Relaxed structures from a DFT study of Al(CH3)Cl2 adsorbed on Al/Rh-terminated RhAl(110)

They can include metastable forms and reference structures, such as a clean host or a free molecule. Learned potentials proposed many of the starting structures, and made any amorphous part.

A slab (Al33CCl2H3Rh32), relaxed in rev-vdW-DF2 with the first 32 atoms held:
71
Lattice="10.3569 0 0 -3.4523 9.7646 0 0 0 25" pbc="T T F"
Rh 0.863 1.221 6
Al 3.452 1.221 6
Rh 6.042 1.221 6
Al 8.631 1.221 6
Al 0 3.662 6
Rh 2.589 3.662 6
Al 5.178 3.662 6
Rh 7.768 3.662 6
Rh -0.863 6.103 6
Al 1.726 6.103 6
Rh 4.315 6.103 6
Al 6.905 6.103 6
Al -1.726 8.544 6
Rh 0.863 8.544 6
Al 3.452 8.544 6
Rh 6.042 8.544 6
Al 0 0 8.114
Rh 2.589 0 8.114
Al 5.178 0 8.114
Rh 7.768 0 8.114
Rh -0.863 2.441 8.114
Al 1.726 2.441 8.114
Rh 4.315 2.441 8.114
Al 6.905 2.441 8.114
Al -1.726 4.882 8.114
Rh 0.863 4.882 8.114
Al 3.452 4.882 8.114
Rh 6.042 4.882 8.114
Rh -2.589 7.324 8.114
Al 0 7.324 8.114
Rh 2.589 7.324 8.114
Al 5.179 7.324 8.114
Rh 0.867 1.218 10.194
Al 3.455 1.222 10.239
Rh 6.045 1.216 10.183
Al 8.619 1.206 10.229
Rh 7.777 3.648 10.179
Rh 2.573 3.675 10.207
Al 5.193 3.671 10.238
Rh -0.841 6.09 10.208
Rh 4.309 6.109 10.179
Al 6.905 6.097 10.242
Al 3.456 8.544 10.249
Rh 6.042 8.538 10.18
Rh 0.853 8.55 10.198
Al 0.001 3.674 10.26
Al 1.727 6.105 10.269
Al -1.725 8.543 10.261
Rh 4.36 2.454 12.217
Rh 7.779 0.008 12.257
Rh -0.855 2.44 12.284
Rh 6.044 4.893 12.251
Rh 2.597 7.333 12.257
Rh 7.76 7.31 12.25
Rh -0.803 9.754 12.286
Al 5.229 0.009 12.407
Al 1.739 2.424 12.359
Rh 0.869 4.868 12.358
Al 3.492 4.898 12.399
Al 8.586 4.858 12.426
Al -0.011 7.32 12.41
Al 6.886 9.756 12.374
Al 6.94 2.465 12.487
Al 5.182 7.321 12.455
Cl 2.066 1.462 14.596
Al -0.169 2.633 14.615
Cl 0.763 4.706 14.907
H 9.168 0.958 16.241
C 9.393 2.034 16.294
H 8.446 2.568 16.473
H -0.299 2.215 17.151

A slab (Al33CCl2H3Rh32), relaxed in rev-vdW-DF2 with the first 32 atoms held:
71
Lattice="10.3569 0 0 -3.4523 9.7646 0 0 0 25" pbc="T T F"
Rh 0.863 1.221 6
Al 3.452 1.221 6
Rh 6.042 1.221 6
Al 8.631 1.221 6
Al 0 3.662 6
Rh 2.589 3.662 6
Al 5.178 3.662 6
Rh 7.768 3.662 6
Rh -0.863 6.103 6
Al 1.726 6.103 6
Rh 4.315 6.103 6
Al 6.905 6.103 6
Al -1.726 8.544 6
Rh 0.863 8.544 6
Al 3.452 8.544 6
Rh 6.042 8.544 6
Al 0 0 8.114
Rh 2.589 0 8.114
Al 5.178 0 8.114
Rh 7.768 0 8.114
Rh -0.863 2.441 8.114
Al 1.726 2.441 8.114
Rh 4.315 2.441 8.114
Al 6.905 2.441 8.114
Al -1.726 4.882 8.114
Rh 0.863 4.882 8.114
Al 3.452 4.882 8.114
Rh 6.042 4.882 8.114
Rh -2.589 7.324 8.114
Al 0 7.324 8.114
Rh 2.589 7.324 8.114
Al 5.179 7.324 8.114
Rh 0.891 1.203 10.203
Rh 6.041 1.221 10.181
Al 8.627 1.223 10.236
Al -0.001 3.66 10.233
Rh 2.598 3.658 10.175
Al 5.183 3.659 10.244
Rh 7.767 3.662 10.181
Rh -0.893 6.119 10.21
Al 1.735 6.097 10.234
Rh 4.322 6.096 10.174
Al 3.454 8.545 10.233
Rh 6.067 8.524 10.203
Rh 0.838 8.567 10.21
Al 3.457 1.222 10.258
Al 6.904 6.098 10.258
Al -1.728 8.545 10.309
Rh -0.851 2.433 12.237
Rh 4.327 2.441 12.247
Rh 0.876 4.864 12.235
Rh 6.045 4.871 12.247
Rh 2.611 7.317 12.235
Rh 4.327 9.756 12.236
Al 0.078 7.268 12.332
Al 5.236 -0.001 12.421
Al 10.321 0.026 12.362
Al 1.721 2.476 12.384
Al -1.706 4.829 12.421
Al 3.458 4.878 12.45
Rh -2.56 7.293 12.414
Al 5.144 7.317 12.383
Rh -0.824 9.747 12.414
Al 6.921 2.43 12.456
Al -1.236 8.194 14.579
Cl 2.294 0.63 14.924
Cl 7.067 7.4 14.924
H 0.051 6.189 15.559
H 1.08 7.645 15.56
C 0.057 7.275 15.729
H -0.211 7.464 16.782

A slab (Al33CCl2H3Rh32), relaxed in rev-vdW-DF2 with the first 32 atoms held:
71
Lattice="10.3569 0 0 -3.4523 9.7646 0 0 0 25" pbc="T T F"
Rh 0.863 1.221 6
Al 3.452 1.221 6
Rh 6.042 1.221 6
Al 8.631 1.221 6
Al 0 3.662 6
Rh 2.589 3.662 6
Al 5.178 3.662 6
Rh 7.768 3.662 6
Rh -0.863 6.103 6
Al 1.726 6.103 6
Rh 4.315 6.103 6
Al 6.905 6.103 6
Al -1.726 8.544 6
Rh 0.863 8.544 6
Al 3.452 8.544 6
Rh 6.042 8.544 6
Al 0 0 8.114
Rh 2.589 0 8.114
Al 5.178 0 8.114
Rh 7.768 0 8.114
Rh -0.863 2.441 8.114
Al 1.726 2.441 8.114
Rh 4.315 2.441 8.114
Al 6.905 2.441 8.114
Al -1.726 4.882 8.114
Rh 0.863 4.882 8.114
Al 3.452 4.882 8.114
Rh 6.042 4.882 8.114
Rh -2.589 7.324 8.114
Al 0 7.324 8.114
Rh 2.589 7.324 8.114
Al 5.179 7.324 8.114
Rh 0.86 1.222 10.182
Al 3.457 1.229 10.236
Rh 6.051 1.217 10.183
Al 8.633 1.229 10.249
Al -0.008 3.651 10.236
Rh 2.577 3.663 10.175
Al 5.178 3.659 10.24
Rh 7.769 3.658 10.184
Rh -0.859 6.104 10.201
Rh 4.298 6.114 10.199
Al 6.904 6.098 10.236
Al -1.724 8.544 10.239
Rh 0.878 8.527 10.218
Rh 6.034 8.552 10.179
Al 1.73 6.111 10.269
Al 3.45 8.547 10.263
Rh 2.587 0.034 12.225
Rh 4.324 2.441 12.246
Rh 6.036 4.882 12.241
Rh 7.73 7.334 12.229
Rh 7.778 0.014 12.254
Rh -0.851 2.456 12.26
Rh 0.877 4.897 12.296
Rh 2.571 7.34 12.345
Al 0.003 0.028 12.402
Al 5.175 0.029 12.404
Al 6.908 2.459 12.448
Al 3.457 4.834 12.402
Al -1.718 4.875 12.425
Al 5.18 7.312 12.389
Al 1.735 2.479 12.477
Al -0.055 7.331 12.516
Al 1.083 5.594 14.656
Cl 2.869 7.037 14.852
Cl -0.506 7.303 14.914
H 1.855 3.729 16.222
H 0.08 3.868 16.244
C 1.019 4.445 16.237
H 1.08 5.03 17.167

A slab (Al33CCl2H3Rh32), relaxed in rev-vdW-DF2 with the first 32 atoms held:
71
Lattice="10.3569 0 0 -3.4523 9.7646 0 0 0 25" pbc="T T F"
Rh 0.863 1.221 6
Al 3.452 1.221 6
Rh 6.042 1.221 6
Al 8.631 1.221 6
Al 0 3.662 6
Rh 2.589 3.662 6
Al 5.178 3.662 6
Rh 7.768 3.662 6
Rh -0.863 6.103 6
Al 1.726 6.103 6
Rh 4.315 6.103 6
Al 6.905 6.103 6
Al -1.726 8.544 6
Rh 0.863 8.544 6
Al 3.452 8.544 6
Rh 6.042 8.544 6
Al 0 0 8.114
Rh 2.589 0 8.114
Al 5.178 0 8.114
Rh 7.768 0 8.114
Rh -0.863 2.441 8.114
Al 1.726 2.441 8.114
Rh 4.315 2.441 8.114
Al 6.905 2.441 8.114
Al -1.726 4.882 8.114
Rh 0.863 4.882 8.114
Al 3.452 4.882 8.114
Rh 6.042 4.882 8.114
Rh -2.589 7.324 8.114
Al 0 7.324 8.114
Rh 2.589 7.324 8.114
Al 5.179 7.324 8.114
Rh 0.839 1.225 10.201
Al 3.447 1.219 10.229
Rh 6.04 1.214 10.21
Al 8.623 1.215 10.242
Rh 2.574 3.669 10.181
Al 5.173 3.677 10.231
Rh 7.783 3.655 10.182
Rh -0.855 6.095 10.188
Al 1.716 6.096 10.237
Rh 4.3 6.114 10.174
Al 6.906 6.1 10.229
Al -1.711 8.536 10.232
Rh 0.88 8.539 10.191
Rh 6.042 8.561 10.208
Al -0.005 3.662 10.27
Al 3.455 8.558 10.279
Rh 2.584 0.011 12.215
Rh 4.285 2.478 12.226
Rh 6.039 4.895 12.231
Rh -2.578 7.305 12.236
Rh 7.718 0.023 12.335
Rh 9.386 2.436 12.278
Rh 0.881 4.902 12.27
Rh 2.599 7.332 12.306
Al 1.71 2.449 12.369
Al 6.824 2.489 12.384
Al 8.626 4.886 12.434
Al 5.198 7.3 12.373
Al 3.467 4.926 12.479
Al 0.018 7.345 12.455
Al -3.374 9.691 12.471
Al 5.119 0.034 12.569
Cl 9.335 0.866 14.333
Al 3.184 8.255 14.466
Cl 5.104 0.044 15.108
H 5.119 7.157 15.764
C 4.23 7.745 16.038
H 4.558 8.635 16.597
H 3.612 7.13 16.713

A slab (Al33CCl2H3Rh32), relaxed in rev-vdW-DF2 with the first 32 atoms held:
71
Lattice="10.3569 0 0 -3.4523 9.7646 0 0 0 25" pbc="T T F"
Rh 0.863 1.221 6
Al 3.452 1.221 6
Rh 6.042 1.221 6
Al 8.631 1.221 6
Al 0 3.662 6
Rh 2.589 3.662 6
Al 5.178 3.662 6
Rh 7.768 3.662 6
Rh -0.863 6.103 6
Al 1.726 6.103 6
Rh 4.315 6.103 6
Al 6.905 6.103 6
Al -1.726 8.544 6
Rh 0.863 8.544 6
Al 3.452 8.544 6
Rh 6.042 8.544 6
Al 0 0 8.114
Rh 2.589 0 8.114
Al 5.178 0 8.114
Rh 7.768 0 8.114
Rh -0.863 2.441 8.114
Al 1.726 2.441 8.114
Rh 4.315 2.441 8.114
Al 6.905 2.441 8.114
Al -1.726 4.882 8.114
Rh 0.863 4.882 8.114
Al 3.452 4.882 8.114
Rh 6.042 4.882 8.114
Rh -2.589 7.324 8.114
Al 0 7.324 8.114
Rh 2.589 7.324 8.114
Al 5.179 7.324 8.114
Rh 0.857 1.224 10.202
Al 3.446 1.224 10.242
Rh 6.04 1.221 10.18
Al 8.627 1.207 10.239
Al 0.012 3.67 10.24
Rh 2.585 3.656 10.209
Al 5.183 3.667 10.236
Rh 7.776 3.655 10.175
Rh -0.864 6.104 10.18
Al 1.726 6.102 10.244
Rh 4.307 6.109 10.179
Al 6.901 6.097 10.236
Al -1.731 8.549 10.241
Rh 0.87 8.539 10.18
Al 3.453 8.544 10.244
Rh 6.045 8.549 10.209
Rh 2.589 0 12.225
Rh 7.755 0.005 12.243
Rh 4.333 2.449 12.236
Rh 0.853 4.892 12.244
Rh 6.039 4.883 12.238
Rh 7.766 7.303 12.235
Rh 9.49 2.442 12.27
Rh 2.582 7.328 12.253
Al 5.178 0.006 12.41
Al 6.926 2.465 12.446
Al 3.461 4.894 12.415
Al 8.615 4.852 12.445
Al -0.006 7.322 12.41
Al 5.17 7.311 12.415
Al 0 0 12.607
Al 1.725 2.44 12.611
Al -0.513 2.181 14.691
Cl 1.739 2.679 15.038
Cl 6.696 9.661 15.035
H 7.761 2.537 16.13
H 8.765 4.006 16.128
C 8.798 2.906 16.174
H 9.227 2.614 17.144
